Relaxed structures from a DFT study of H2S adsorbed on hydroxylated α-Al2O3(0001), with 5.1 terminal OH and 5.1 bridging OH per nm²

They can include metastable forms and reference structures, such as a clean host or a free molecule. Learned potentials proposed many of the starting structures, and made any amorphous part.

A slab (Al56H30O98S), relaxed in r2SCAN+rVV10 with the first 56 atoms held:
185
Lattice="12.5758 0 0 -6.2879 10.891 0 0 0 29" pbc="T T F"
H 12.078 0.426 5.001
H 7.579 1.984 5.002
H 3.086 3.545 5.004
H -1.402 5.098 5.001
H 6.686 6.653 5.001
H 2.189 8.203 5
H -2.3 9.76 5
O 7.993 1.371 5.608
O 3.509 2.935 5.607
O -0.982 4.489 5.608
O 7.103 6.043 5.608
O 2.608 7.595 5.608
O -1.886 9.149 5.608
O 6.199 10.703 5.608
H 1.772 1.181 7.071
H 9.855 2.739 7.071
H 5.361 4.297 7.069
H 0.868 5.855 7.068
H -3.622 7.409 7.069
H 4.464 8.963 7.069
H -0.028 10.52 7.068
Al 7.934 1.521 7.303
Al 3.443 3.078 7.303
Al -1.048 4.633 7.303
Al 7.036 6.189 7.303
Al 2.545 7.744 7.303
Al -1.947 9.3 7.302
Al 6.138 10.855 7.303
O 1.209 1.086 7.858
O 9.293 2.642 7.858
O 4.803 4.198 7.859
O 0.311 5.755 7.858
O -4.18 7.31 7.858
O 3.904 8.866 7.857
O -0.588 10.422 7.856
O 10.981 0.625 8.012
O 3.784 1.529 8.037
O 6.489 2.181 8.012
O -0.707 3.085 8.038
O 1.997 3.737 8.011
O 7.378 4.64 8.038
O -2.493 5.293 8.012
O 2.887 6.196 8.038
O 5.591 6.848 8.012
O -1.605 7.752 8.038
O 1.1 8.405 8.012
O 6.479 9.307 8.038
O -3.392 9.96 8.012
O 1.988 10.864 8.038
Al 5.336 1.127 8.858
Al 0.845 2.683 8.858
Al 8.929 4.239 8.858
Al 4.438 5.795 8.858
Al -0.054 7.351 8.858
Al -4.545 8.906 8.858
Al 3.539 10.462 8.858
Al 2.733 0.52 9.204
Al 10.817 2.076 9.203
Al 6.325 3.632 9.201
Al 1.832 5.189 9.201
Al -2.658 6.746 9.205
Al 5.427 8.299 9.202
Al 0.935 9.855 9.203
O 4.303 0.079 10.1
O 6.744 0.548 10.126
O 9.609 0.965 10.136
O -0.186 1.635 10.1
O 2.253 2.104 10.127
O 5.115 2.519 10.139
O 7.898 3.191 10.097
O 10.34 3.661 10.13
O 0.623 4.076 10.14
O 3.404 4.747 10.095
O 5.847 5.214 10.124
O 8.709 5.632 10.141
O -1.087 6.305 10.102
O 1.353 6.771 10.128
O 4.216 7.187 10.137
O 7.001 7.859 10.096
O -3.133 8.331 10.134
O -0.276 8.743 10.144
O 2.509 9.413 10.096
O 4.95 9.882 10.127
O -4.763 10.3 10.143
Al 8.07 1.558 10.947
Al 3.576 3.117 10.949
Al 12.562 0.001 10.956
Al -0.913 4.673 10.956
Al 7.168 6.229 10.95
Al 2.679 7.782 10.953
Al -1.81 9.343 10.967
Al 5.402 1.034 11.462
Al 0.913 2.582 11.461
Al 8.999 4.146 11.462
Al 4.505 5.699 11.457
Al 0.01 7.256 11.465
Al -4.472 8.812 11.466
Al 3.615 10.362 11.46
O 8.364 0.071 12.262
O 11.223 0.488 12.284
O 1.09 0.955 12.329
O 3.86 1.625 12.277
O 6.73 2.046 12.285
O 9.175 2.514 12.317
O -0.622 3.184 12.283
O 2.229 3.6 12.287
O 4.677 4.069 12.309
O 7.461 4.735 12.279
O -2.254 5.159 12.294
O 0.185 5.625 12.325
O 2.965 6.295 12.271
O 5.829 6.705 12.275
O 8.28 7.179 12.317
O -1.525 7.857 12.293
O 1.339 8.267 12.285
O 3.785 8.732 12.32
O 6.563 9.407 12.274
O -3.152 9.827 12.309
O -0.713 10.293 12.317
Al 2.661 0.514 13.245
Al 10.745 2.07 13.217
Al 6.247 3.629 13.223
Al 1.759 5.185 13.221
Al -2.734 6.75 13.232
Al 5.359 8.283 13.231
Al 0.863 9.848 13.201
Al 8.147 1.467 13.538
Al 3.637 3.024 13.537
Al 7.24 6.131 13.544
Al -0.856 4.585 13.554
Al 2.75 7.688 13.551
Al -1.745 9.265 13.581
Al -6.231 10.791 13.551
O 7.002 0.399 14.374
O 9.689 1.059 14.374
O 2.487 1.98 14.412
O 5.179 2.626 14.362
O -2.002 3.526 14.411
O 0.692 4.181 14.398
O 6.088 5.086 14.409
O 8.788 5.729 14.385
O 1.592 6.638 14.403
O 4.29 7.276 14.384
O -2.898 8.213 14.445
O -0.188 8.843 14.381
O 5.185 9.75 14.405
O -4.686 10.393 14.402
O 3.27 4.621 14.528
O 6.849 7.729 14.483
O -0.321 1.499 14.552
O 7.764 3.043 14.572
O -1.216 6.181 14.575
O 2.386 9.28 14.561
O -2.075 10.866 14.606
Al 5.589 1.101 15.089
Al 1.03 2.621 15.094
Al 9.117 4.176 15.117
Al 4.634 5.729 15.113
Al 0.152 7.298 15.116
Al -4.376 8.831 15.133
Al 3.739 10.403 15.111
H 11.709 1.373 15.345
H 2.755 4.51 15.343
H 6.403 7.614 15.342
H 1.815 9.182 15.34
H 7.242 2.889 15.384
H -1.784 6.085 15.358
H -2.605 10.778 15.448
O 5.929 1.459 16.744
O -4.878 8.536 16.74
O 1.054 2.542 16.808
O 9.078 4.299 16.816
O 4.437 5.739 16.806
O 0.119 7.441 16.815
O 3.675 10.57 16.809
H 6.551 0.909 17.224
H 2.176 1.029 17.364
H 0.558 3.101 17.404
H 9.365 3.607 17.41
H 4.984 5.233 17.404
H 0.662 6.924 17.408
H 4.12 9.962 17.398
H -4.349 8.559 17.534
S 3.116 0.071 17.577
H 4.129 0.963 17.668

A slab (Al56H30O98S), relaxed in r2SCAN+rVV10 with the first 56 atoms held:
185
Lattice="12.5758 0 0 -6.2879 10.891 0 0 0 29" pbc="T T F"
H 12.078 0.426 5.001
H 7.579 1.984 5.002
H 3.086 3.545 5.004
H -1.402 5.098 5.001
H 6.686 6.653 5.001
H 2.189 8.203 5
H -2.3 9.76 5
O 7.993 1.371 5.608
O 3.509 2.935 5.607
O -0.982 4.489 5.608
O 7.103 6.043 5.608
O 2.608 7.595 5.608
O -1.886 9.149 5.608
O 6.199 10.703 5.608
H 1.772 1.181 7.071
H 9.855 2.739 7.071
H 5.361 4.297 7.069
H 0.868 5.855 7.068
H -3.622 7.409 7.069
H 4.464 8.963 7.069
H -0.028 10.52 7.068
Al 7.934 1.521 7.303
Al 3.443 3.078 7.303
Al -1.048 4.633 7.303
Al 7.036 6.189 7.303
Al 2.545 7.744 7.303
Al -1.947 9.3 7.302
Al 6.138 10.855 7.303
O 1.209 1.086 7.858
O 9.293 2.642 7.858
O 4.803 4.198 7.859
O 0.311 5.755 7.858
O -4.18 7.31 7.858
O 3.904 8.866 7.857
O -0.588 10.422 7.856
O 10.981 0.625 8.012
O 3.784 1.529 8.037
O 6.489 2.181 8.012
O -0.707 3.085 8.038
O 1.997 3.737 8.011
O 7.378 4.64 8.038
O -2.493 5.293 8.012
O 2.887 6.196 8.038
O 5.591 6.848 8.012
O -1.605 7.752 8.038
O 1.1 8.405 8.012
O 6.479 9.307 8.038
O -3.392 9.96 8.012
O 1.988 10.864 8.038
Al 5.336 1.127 8.858
Al 0.845 2.683 8.858
Al 8.929 4.239 8.858
Al 4.438 5.795 8.858
Al -0.054 7.351 8.858
Al -4.545 8.906 8.858
Al 3.539 10.462 8.858
Al 2.732 0.522 9.204
Al 10.817 2.076 9.202
Al 6.325 3.632 9.202
Al 1.835 5.188 9.204
Al -2.656 6.744 9.203
Al 5.427 8.299 9.202
Al 0.935 9.856 9.201
O 4.303 0.081 10.098
O 6.744 0.548 10.126
O 9.606 0.964 10.137
O -0.186 1.637 10.096
O 2.256 2.108 10.133
O 5.115 2.52 10.142
O 7.899 3.19 10.096
O 10.341 3.659 10.129
O 0.627 4.076 10.144
O 3.404 4.747 10.101
O 5.846 5.216 10.127
O 8.711 5.632 10.138
O -1.083 6.301 10.102
O 1.355 6.771 10.13
O 4.216 7.186 10.142
O 7 7.858 10.097
O -3.135 8.328 10.128
O -0.274 8.743 10.139
O 2.506 9.414 10.096
O 4.948 9.882 10.124
O -4.766 10.299 10.139
Al 12.558 0.006 10.947
Al 8.069 1.559 10.952
Al 3.579 3.119 10.965
Al -0.911 4.669 10.96
Al 7.171 6.225 10.95
Al 2.678 7.784 10.954
Al -1.811 9.34 10.952
Al 5.401 1.034 11.461
Al 0.918 2.59 11.465
Al 9.003 4.14 11.46
Al 4.502 5.701 11.464
Al 0.017 7.248 11.465
Al -4.476 8.811 11.46
Al 3.607 10.365 11.457
O 8.356 0.071 12.271
O 11.219 0.483 12.275
O 1.091 0.956 12.315
O 3.866 1.632 12.286
O 6.73 2.044 12.284
O 9.174 2.51 12.319
O -0.621 3.184 12.279
O 2.236 3.603 12.31
O 4.678 4.069 12.318
O 7.466 4.739 12.265
O -2.251 5.155 12.289
O 0.193 5.621 12.338
O 2.962 6.292 12.283
O 5.831 6.713 12.288
O 8.274 7.18 12.317
O -1.523 7.85 12.275
O 1.336 8.267 12.287
O 3.777 8.736 12.314
O 6.561 9.4 12.274
O -3.153 9.825 12.288
O -0.713 10.293 12.315
Al 2.658 0.52 13.224
Al 10.746 2.063 13.221
Al 6.254 3.624 13.205
Al -2.73 6.739 13.212
Al 5.347 8.294 13.221
Al 0.858 9.853 13.212
Al 1.764 5.181 13.255
Al 7.25 6.134 13.545
Al 2.737 7.692 13.549
Al -1.749 9.248 13.549
Al 6.339 10.795 13.538
Al 8.139 1.464 13.551
Al 3.648 3.036 13.574
Al -0.842 4.572 13.561
O 6.982 0.414 14.401
O 9.684 1.054 14.379
O 2.498 1.976 14.428
O 5.204 2.616 14.38
O -1.999 3.522 14.408
O 0.7 4.164 14.418
O 6.103 5.068 14.38
O 8.797 5.725 14.377
O 1.585 6.649 14.424
O 4.285 7.29 14.366
O -2.9 8.192 14.403
O -0.197 8.846 14.372
O 5.189 9.749 14.402
O -4.69 10.397 14.376
O -0.333 1.501 14.501
O 7.776 3.055 14.56
O 3.306 4.636 14.593
O -1.212 6.17 14.571
O 6.874 7.712 14.582
O 2.376 9.289 14.552
O -2.114 10.839 14.564
Al 5.538 1.067 15.116
Al 1.029 2.595 15.117
Al 9.13 4.177 15.114
Al 4.682 5.759 15.095
Al 0.131 7.306 15.119
Al -4.348 8.85 15.115
Al 3.742 10.399 15.114
H 11.741 1.399 15.329
H 7.204 2.959 15.339
H -1.798 6.086 15.341
H 1.82 9.198 15.343
H 2.789 4.555 15.441
H 6.345 7.564 15.388
H -2.661 10.728 15.359
O 5.48 1.209 16.811
O 0.733 2.45 16.8
O 9.071 4.337 16.812
O 4.928 6.084 16.763
O 0.02 7.527 16.806
O -4.375 9.034 16.809
O 3.652 10.495 16.813
H 1.1 1.739 17.325
H 5.477 5.513 17.303
H 5.891 0.59 17.413
H 9.445 3.691 17.41
H -3.956 8.425 17.416
H 4.122 9.902 17.398
H 0.985 4.771 17.527
H 2.407 6.153 17.544
H 0.236 6.917 17.506
S 2.324 4.813 17.588

A slab (Al56H30O98S), relaxed in r2SCAN+rVV10 with the first 56 atoms held:
185
Lattice="12.5758 0 0 -6.2879 10.891 0 0 0 29" pbc="T T F"
H 12.078 0.426 5.001
H 7.579 1.984 5.002
H 3.086 3.545 5.004
H -1.402 5.098 5.001
H 6.686 6.653 5.001
H 2.189 8.203 5
H -2.3 9.76 5
O 7.993 1.371 5.608
O 3.509 2.935 5.607
O -0.982 4.489 5.608
O 7.103 6.043 5.608
O 2.608 7.595 5.608
O -1.886 9.149 5.608
O 6.199 10.703 5.608
H 1.772 1.181 7.071
H 9.855 2.739 7.071
H 5.361 4.297 7.069
H 0.868 5.855 7.068
H -3.622 7.409 7.069
H 4.464 8.963 7.069
H -0.028 10.52 7.068
Al 7.934 1.521 7.303
Al 3.443 3.078 7.303
Al -1.048 4.633 7.303
Al 7.036 6.189 7.303
Al 2.545 7.744 7.303
Al -1.947 9.3 7.302
Al 6.138 10.855 7.303
O 1.209 1.086 7.858
O 9.293 2.642 7.858
O 4.803 4.198 7.859
O 0.311 5.755 7.858
O -4.18 7.31 7.858
O 3.904 8.866 7.857
O -0.588 10.422 7.856
O 10.981 0.625 8.012
O 3.784 1.529 8.037
O 6.489 2.181 8.012
O -0.707 3.085 8.038
O 1.997 3.737 8.011
O 7.378 4.64 8.038
O -2.493 5.293 8.012
O 2.887 6.196 8.038
O 5.591 6.848 8.012
O -1.605 7.752 8.038
O 1.1 8.405 8.012
O 6.479 9.307 8.038
O -3.392 9.96 8.012
O 1.988 10.864 8.038
Al 5.336 1.127 8.858
Al 0.845 2.683 8.858
Al 8.929 4.239 8.858
Al 4.438 5.795 8.858
Al -0.054 7.351 8.858
Al -4.545 8.906 8.858
Al 3.539 10.462 8.858
Al 2.732 0.522 9.202
Al 10.818 2.077 9.202
Al 6.323 3.633 9.201
Al 1.834 5.188 9.204
Al -2.657 6.743 9.202
Al 5.426 8.301 9.203
Al 0.936 9.855 9.203
O 4.305 0.077 10.097
O 6.747 0.546 10.129
O 9.607 0.964 10.144
O -0.188 1.635 10.096
O 2.254 2.104 10.127
O 5.117 2.518 10.136
O 7.896 3.191 10.097
O 10.336 3.662 10.125
O 0.625 4.077 10.138
O 3.406 4.748 10.096
O 5.846 5.218 10.125
O 8.707 5.634 10.139
O -1.085 6.302 10.1
O 1.356 6.772 10.129
O 4.217 7.19 10.141
O 6.999 7.86 10.099
O -3.136 8.325 10.129
O -0.273 8.742 10.141
O 2.508 9.415 10.1
O 4.95 9.886 10.132
O -4.764 10.298 10.14
Al 12.564 0.008 10.955
Al 8.068 1.562 10.954
Al 3.578 3.116 10.956
Al -0.911 4.671 10.954
Al 7.167 6.228 10.95
Al 2.679 7.782 10.957
Al -1.811 9.336 10.951
Al 5.405 1.03 11.459
Al 0.915 2.594 11.466
Al 8.998 4.145 11.456
Al 4.5 5.699 11.463
Al 0.021 7.244 11.469
Al -4.479 8.811 11.46
Al 3.609 10.369 11.462
O 8.361 0.072 12.286
O 11.222 0.496 12.297
O 1.086 0.958 12.312
O 3.872 1.628 12.272
O 6.73 2.039 12.288
O 9.168 2.514 12.318
O -0.639 3.185 12.256
O 2.238 3.595 12.29
O 4.686 4.061 12.299
O 7.461 4.74 12.269
O -2.259 5.157 12.287
O 0.194 5.62 12.329
O 2.966 6.295 12.281
O 5.829 6.715 12.285
O 8.271 7.184 12.325
O -1.522 7.847 12.281
O 1.338 8.27 12.293
O 3.78 8.743 12.323
O 6.561 9.411 12.281
O -3.151 9.819 12.286
O -0.707 10.291 12.322
Al 2.661 0.52 13.202
Al 10.744 2.086 13.206
Al 6.246 3.627 13.202
Al -2.733 6.733 13.217
Al 5.348 8.301 13.217
Al 0.862 9.85 13.222
Al 1.773 5.161 13.277
Al -0.847 4.572 13.545
Al 7.23 6.128 13.546
Al -1.742 9.24 13.549
Al 8.141 1.467 13.556
Al 3.645 3.039 13.557
Al 2.745 7.684 13.552
Al -6.232 10.83 13.558
O 6.99 0.417 14.423
O 9.702 1.07 14.386
O 2.508 1.941 14.398
O 5.202 2.615 14.379
O -2.012 3.53 14.403
O 0.665 4.134 14.368
O 6.076 5.073 14.387
O 8.78 5.733 14.384
O 1.591 6.643 14.416
O 4.295 7.288 14.377
O -2.896 8.19 14.418
O -0.194 8.841 14.389
O 5.202 9.762 14.415
O -4.683 10.394 14.369
O -2.108 10.829 14.545
O -0.268 1.559 14.589
O 7.769 3.062 14.555
O 3.267 4.603 14.553
O -1.219 6.173 14.559
O 6.865 7.713 14.574
O 2.387 9.288 14.569
Al 5.525 1.065 15.105
Al 9.118 4.183 15.11
Al 4.606 5.714 15.089
Al 0.143 7.288 15.118
Al -4.359 8.841 15.075
Al 3.748 10.409 15.115
Al 1.162 2.675 15.226
H 11.661 1.463 15.304
H 7.181 2.983 15.323
H 6.291 7.584 15.349
H -2.673 10.74 15.329
H -1.772 6.069 15.35
H 1.822 9.184 15.351
H 2.74 4.32 15.459
O 1.995 3.689 16.471
O 5.366 1.179 16.807
O 9.046 4.321 16.811
O 4.719 5.925 16.787
O 0.074 7.407 16.82
O -4.451 9.091 16.779
O 3.717 10.577 16.814
H 2.631 3.291 17.07
H -5.174 10.72 17.122
H 5.246 5.338 17.328
H 5.8 0.57 17.404
S 0.714 1.106 17.448
H 9.389 3.66 17.41
H 0.553 6.789 17.373
H -4.12 8.49 17.446
H 4.062 9.917 17.414
H 1.889 1.38 18.036

A slab (Al56H28O98), relaxed in r2SCAN+rVV10 with the first 56 atoms held:
182
Lattice="12.5758 0 0 -6.2879 10.891 0 0 0 29" pbc="T T F"
H 12.078 0.426 5.001
H 7.579 1.984 5.002
H 3.086 3.545 5.004
H -1.402 5.098 5.001
H 6.686 6.653 5.001
H 2.189 8.203 5
H -2.3 9.76 5
O 7.993 1.371 5.608
O 3.509 2.935 5.607
O -0.982 4.489 5.608
O 7.103 6.043 5.608
O 2.608 7.595 5.608
O -1.886 9.149 5.608
O 6.199 10.703 5.608
H 1.772 1.181 7.071
H 9.855 2.739 7.071
H 5.361 4.297 7.069
H 0.868 5.855 7.068
H -3.622 7.409 7.069
H 4.464 8.963 7.069
H -0.028 10.52 7.068
Al 7.934 1.521 7.303
Al 3.443 3.078 7.303
Al -1.048 4.633 7.303
Al 7.036 6.189 7.303
Al 2.545 7.744 7.303
Al -1.947 9.3 7.302
Al 6.138 10.855 7.303
O 1.209 1.086 7.858
O 9.293 2.642 7.858
O 4.803 4.198 7.859
O 0.311 5.755 7.858
O -4.18 7.31 7.858
O 3.904 8.866 7.857
O -0.588 10.422 7.856
O 10.981 0.625 8.012
O 3.784 1.529 8.037
O 6.489 2.181 8.012
O -0.707 3.085 8.038
O 1.997 3.737 8.011
O 7.378 4.64 8.038
O -2.493 5.293 8.012
O 2.887 6.196 8.038
O 5.591 6.848 8.012
O -1.605 7.752 8.038
O 1.1 8.405 8.012
O 6.479 9.307 8.038
O -3.392 9.96 8.012
O 1.988 10.864 8.038
Al 5.336 1.127 8.858
Al 0.845 2.683 8.858
Al 8.929 4.239 8.858
Al 4.438 5.795 8.858
Al -0.054 7.351 8.858
Al -4.545 8.906 8.858
Al 3.539 10.462 8.858
Al 2.732 0.52 9.203
Al 10.817 2.076 9.203
Al 6.325 3.632 9.202
Al 1.833 5.189 9.202
Al -2.658 6.744 9.203
Al 5.427 8.3 9.203
Al 0.936 9.856 9.202
O 4.304 0.079 10.098
O 6.745 0.548 10.127
O 9.607 0.964 10.139
O -0.187 1.635 10.098
O 2.254 2.104 10.127
O 5.115 2.52 10.14
O 7.898 3.191 10.098
O 10.339 3.66 10.129
O 0.624 4.076 10.14
O 3.406 4.747 10.097
O 5.848 5.215 10.128
O 8.709 5.631 10.141
O -1.086 6.303 10.098
O 1.356 6.772 10.128
O 4.218 7.187 10.14
O 7 7.858 10.098
O -3.135 8.328 10.129
O -0.274 8.744 10.141
O 2.508 9.414 10.097
O 4.949 9.883 10.128
O -4.765 10.299 10.14
Al 12.56 0.004 10.955
Al 8.069 1.56 10.953
Al 3.577 3.117 10.953
Al -0.914 4.673 10.954
Al 7.17 6.228 10.954
Al 2.68 7.783 10.954
Al -1.812 9.34 10.956
Al 5.404 1.032 11.461
Al 0.913 2.586 11.462
Al 8.999 4.142 11.462
Al 4.507 5.698 11.461
Al 0.015 7.255 11.462
Al -4.475 8.81 11.462
Al 3.61 10.366 11.462
O 8.358 0.07 12.272
O 11.221 0.487 12.288
O 1.086 0.955 12.319
O 3.864 1.626 12.275
O 6.729 2.044 12.285
O 9.172 2.512 12.32
O -0.625 3.182 12.279
O 2.236 3.599 12.286
O 4.679 4.067 12.316
O 7.46 4.737 12.278
O -2.254 5.156 12.29
O 0.188 5.624 12.32
O 2.968 6.294 12.276
O 5.83 6.709 12.286
O 8.274 7.179 12.319
O -1.523 7.852 12.278
O 1.339 8.268 12.289
O 3.782 8.735 12.32
O 6.562 9.405 12.276
O -3.152 9.824 12.291
O -0.712 10.292 12.319
Al 2.656 0.516 13.22
Al 10.743 2.068 13.224
Al 6.249 3.626 13.219
Al 1.76 5.182 13.22
Al -2.732 6.74 13.219
Al 5.355 8.291 13.221
Al 0.86 9.85 13.216
Al 8.137 1.464 13.55
Al 3.645 3.019 13.55
Al -0.847 4.578 13.552
Al 7.24 6.131 13.553
Al 2.75 7.689 13.554
Al -1.745 9.249 13.558
Al -6.231 10.797 13.553
O 6.984 0.41 14.398
O 9.685 1.058 14.378
O 2.488 1.971 14.406
O 5.194 2.615 14.373
O -1.998 3.526 14.411
O 0.702 4.173 14.381
O 6.087 5.081 14.408
O 8.791 5.727 14.383
O 1.597 6.637 14.407
O 4.298 7.281 14.382
O -2.894 8.193 14.41
O -0.193 8.839 14.379
O 5.189 9.748 14.406
O -4.681 10.39 14.382
O 6.869 7.727 14.548
O -0.312 1.498 14.56
O 7.768 3.055 14.563
O 3.279 4.613 14.55
O -1.21 6.175 14.564
O 2.384 9.284 14.565
O -2.105 10.845 14.578
Al 5.548 1.075 15.12
Al 1.043 2.624 15.119
Al 9.125 4.177 15.116
Al 4.637 5.732 15.115
Al 0.152 7.294 15.115
Al -4.345 8.841 15.119
Al 3.744 10.405 15.117
H 6.33 7.626 15.35
H 11.733 1.367 15.363
H 7.216 2.946 15.357
H 2.743 4.499 15.352
H -1.772 6.077 15.351
H 1.822 9.186 15.352
H -2.684 10.763 15.355
O 5.565 1.276 16.808
O 1.06 2.63 16.817
O 9.058 4.318 16.812
O 4.524 5.844 16.81
O 0.092 7.42 16.812
O -4.465 8.919 16.812
O 3.691 10.564 16.811
H 5.953 0.656 17.424
H 0.549 3.204 17.384
H 9.337 3.638 17.424
H 4.929 5.223 17.414
H 0.63 6.908 17.413
H -4.034 8.32 17.419
H 4.154 9.983 17.415
